Relaxed structures: Im-3m Mo(110) on Pnma BaSi2O5(100)

10 cells of Mo(110) on 2 of BaSi2O5(100), with [1-10] along [001]; the film is strained by +2.9% and −2.7% in the plane and +0.0% along its normal. The learned potential PET-MAD placed the film on the substrate, for up to three pairs of terminations. DFT then relaxed up to 6 Å on each side of the interface, with the rest of the substrate held and the rest of the film rigid, and the same atoms of each slab alone.

The interface (Ba12Mo60O60Si24), relaxed in r2SCAN+rVV10:
156
Lattice="4.5807 0 0 0 15.316 0 0 0 46.08" pbc="T T F"
Ba 3.262 1.917 7.134
Ba 3.262 9.575 7.134
O 1.184 0.407 7.479
O 1.185 3.424 7.482
O 1.184 8.065 7.479
O 1.185 11.082 7.482
O 0.204 5.745 8.454
O 0.204 13.403 8.454
Si 0.653 4.213 8.737
Si 0.653 7.277 8.736
Si 0.653 11.871 8.737
Si 0.653 14.935 8.736
O 3.881 0.405 9.264
O 3.877 3.428 9.263
O 3.881 8.063 9.264
O 3.877 11.086 9.263
O 1.588 4.273 10.088
O 1.592 7.214 10.084
O 1.588 11.931 10.088
O 1.592 14.872 10.084
Si 2.921 0.359 10.587
Si 2.919 3.472 10.587
Si 2.921 8.017 10.587
Si 2.919 11.13 10.587
O 2.478 1.915 10.867
O 2.478 9.573 10.867
O 3.498 4.107 11.908
O 3.498 7.38 11.908
O 3.498 11.765 11.908
O 3.498 15.038 11.908
Ba 0.996 5.743 12.478
Ba 0.996 13.402 12.478
Ba 3.584 1.914 13.653
Ba 3.584 9.572 13.653
O 1.083 0.278 14.223
O 1.083 3.551 14.223
O 1.083 7.936 14.223
O 1.083 11.209 14.223
O 2.148 5.743 15.245
O 2.148 13.402 15.245
Si 1.669 4.201 15.539
Si 1.669 7.286 15.539
Si 1.669 11.859 15.539
Si 1.669 14.944 15.539
O 2.99 0.453 16.035
O 2.99 3.376 16.035
O 2.99 8.111 16.035
O 2.99 11.034 16.035
O 0.7 4.282 16.855
O 0.7 7.205 16.855
O 0.7 11.94 16.855
O 0.7 14.863 16.855
Si 3.959 0.372 17.352
Si 3.959 3.457 17.352
Si 3.959 8.03 17.352
Si 3.959 11.115 17.352
O 4.438 1.914 17.645
O 4.438 9.572 17.645
O 3.373 4.107 18.667
O 3.373 7.38 18.667
O 3.373 11.765 18.667
O 3.373 15.038 18.667
Ba 1.294 5.743 19.237
Ba 1.294 13.402 19.237
Ba 3.287 1.914 20.413
Ba 3.287 9.572 20.413
O 1.157 3.494 20.923
O 1.092 7.99 20.926
O 1.105 11.182 20.929
O 1.147 0.371 20.953
O 0.602 5.714 22.187
O 0.608 13.455 22.196
Si 0.69 4.073 22.312
Si 1.137 7.251 22.32
Si 1.148 11.919 22.324
Si 0.691 15.093 22.34
O 3.779 0.299 22.747
O 3.779 3.53 22.701
O 2.622 7.095 22.992
O 2.632 12.09 22.994
O 2.887 9.593 23.537
O 0.349 7.977 23.553
O 0.36 11.19 23.555
O 1.49 0.13 23.724
O 1.488 3.711 23.691
Si 3.377 8.123 24.035
Si 3.386 11.06 24.035
Si 3.035 0.407 24.223
Si 3.038 3.457 24.18
O 3.176 1.938 24.748
O 3.42 4.591 25.219
Ba 1.075 5.946 25.339
Ba 1.063 13.217 25.345
O 3.404 14.619 25.305
O 3.208 7.764 25.558
O 3.22 11.444 25.554
Mo 3.28 8.086 27.835
Mo 3.282 11.192 27.842
Mo 3.282 1.993 28.039
Mo 3.291 4.983 28.033
Mo 0.984 9.645 28.049
Mo 3.29 14.323 27.981
Mo 0.996 0.489 28.146
Mo 0.996 3.496 28.159
Mo 0.989 6.564 28.222
Mo 0.994 12.734 28.214
Mo 3.28 9.65 30.139
Mo 3.283 0.461 30.202
Mo 0.993 1.991 30.213
Mo 3.283 3.523 30.212
Mo 0.993 5.053 30.225
Mo 3.283 6.595 30.208
Mo 0.991 8.14 30.161
Mo 0.991 11.162 30.156
Mo 3.284 12.706 30.199
Mo 0.994 14.249 30.211
Mo 0.992 0.455 32.44
Mo 3.283 1.992 32.428
Mo 0.992 3.53 32.442
Mo 3.282 5.063 32.425
Mo 0.992 6.6 32.43
Mo 3.282 8.128 32.39
Mo 0.991 9.654 32.419
Mo 3.282 11.178 32.387
Mo 0.992 12.705 32.426
Mo 3.283 14.239 32.418
Mo 3.282 0.463 34.642
Mo 0.992 1.994 34.642
Mo 3.282 3.526 34.642
Mo 0.992 5.058 34.642
Mo 3.282 6.589 34.642
Mo 0.992 8.121 34.642
Mo 3.282 9.652 34.642
Mo 0.992 11.184 34.642
Mo 3.282 12.716 34.642
Mo 0.992 14.247 34.642
Mo 0.993 0.46 36.876
Mo 3.283 1.992 36.876
Mo 0.993 3.523 36.876
Mo 3.283 5.055 36.876
Mo 0.993 6.587 36.876
Mo 3.283 8.118 36.876
Mo 0.993 9.65 36.876
Mo 3.283 11.181 36.876
Mo 0.993 12.713 36.876
Mo 3.283 14.245 36.876
Mo 3.281 0.462 38.981
Mo 0.99 1.993 38.981
Mo 3.281 3.525 38.981
Mo 0.99 5.057 38.981
Mo 3.281 6.588 38.981
Mo 0.99 8.12 38.981
Mo 3.281 9.651 38.981
Mo 0.99 11.183 38.981
Mo 3.281 12.715 38.981
Mo 0.99 14.246 38.981

The strained slab of Im-3m Mo(110) alone (Mo60), relaxed in r2SCAN+rVV10:
60
Lattice="4.5807 0 0 0 15.316 0 0 0 24" pbc="T T F"
Mo 0.987 0.499 6.532
Mo 3.277 2.031 6.532
Mo 0.987 3.563 6.532
Mo 3.277 5.094 6.532
Mo 0.987 6.626 6.532
Mo 3.277 8.157 6.532
Mo 0.987 9.689 6.532
Mo 3.277 11.221 6.532
Mo 0.987 12.752 6.532
Mo 3.277 14.284 6.532
Mo 3.276 0.5 8.643
Mo 0.986 2.032 8.643
Mo 3.276 3.563 8.643
Mo 0.986 5.095 8.643
Mo 3.276 6.627 8.643
Mo 0.986 8.158 8.643
Mo 3.276 9.69 8.643
Mo 0.986 11.221 8.643
Mo 3.276 12.753 8.643
Mo 0.986 14.284 8.643
Mo 0.987 0.5 10.879
Mo 3.277 2.032 10.879
Mo 0.987 3.563 10.879
Mo 3.277 5.095 10.879
Mo 0.987 6.626 10.879
Mo 3.277 8.158 10.879
Mo 0.987 9.69 10.879
Mo 3.277 11.221 10.879
Mo 0.987 12.753 10.879
Mo 3.277 14.284 10.879
Mo 3.277 0.5 13.1
Mo 0.987 2.032 13.1
Mo 3.277 3.564 13.1
Mo 0.987 5.095 13.1
Mo 3.277 6.627 13.1
Mo 0.987 8.158 13.1
Mo 3.277 9.69 13.1
Mo 0.987 11.222 13.1
Mo 3.277 12.753 13.1
Mo 0.987 14.285 13.1
Mo 0.988 0.498 15.335
Mo 3.278 2.029 15.335
Mo 0.988 3.561 15.335
Mo 3.278 5.093 15.335
Mo 0.988 6.624 15.335
Mo 3.278 8.156 15.335
Mo 0.988 9.687 15.335
Mo 3.278 11.219 15.335
Mo 0.988 12.751 15.335
Mo 3.278 14.282 15.335
Mo 3.276 0.499 17.44
Mo 0.985 2.031 17.44
Mo 3.276 3.563 17.44
Mo 0.985 5.094 17.44
Mo 3.276 6.626 17.44
Mo 0.985 8.157 17.44
Mo 3.276 9.689 17.44
Mo 0.985 11.221 17.44
Mo 3.276 12.752 17.44
Mo 0.985 14.284 17.44
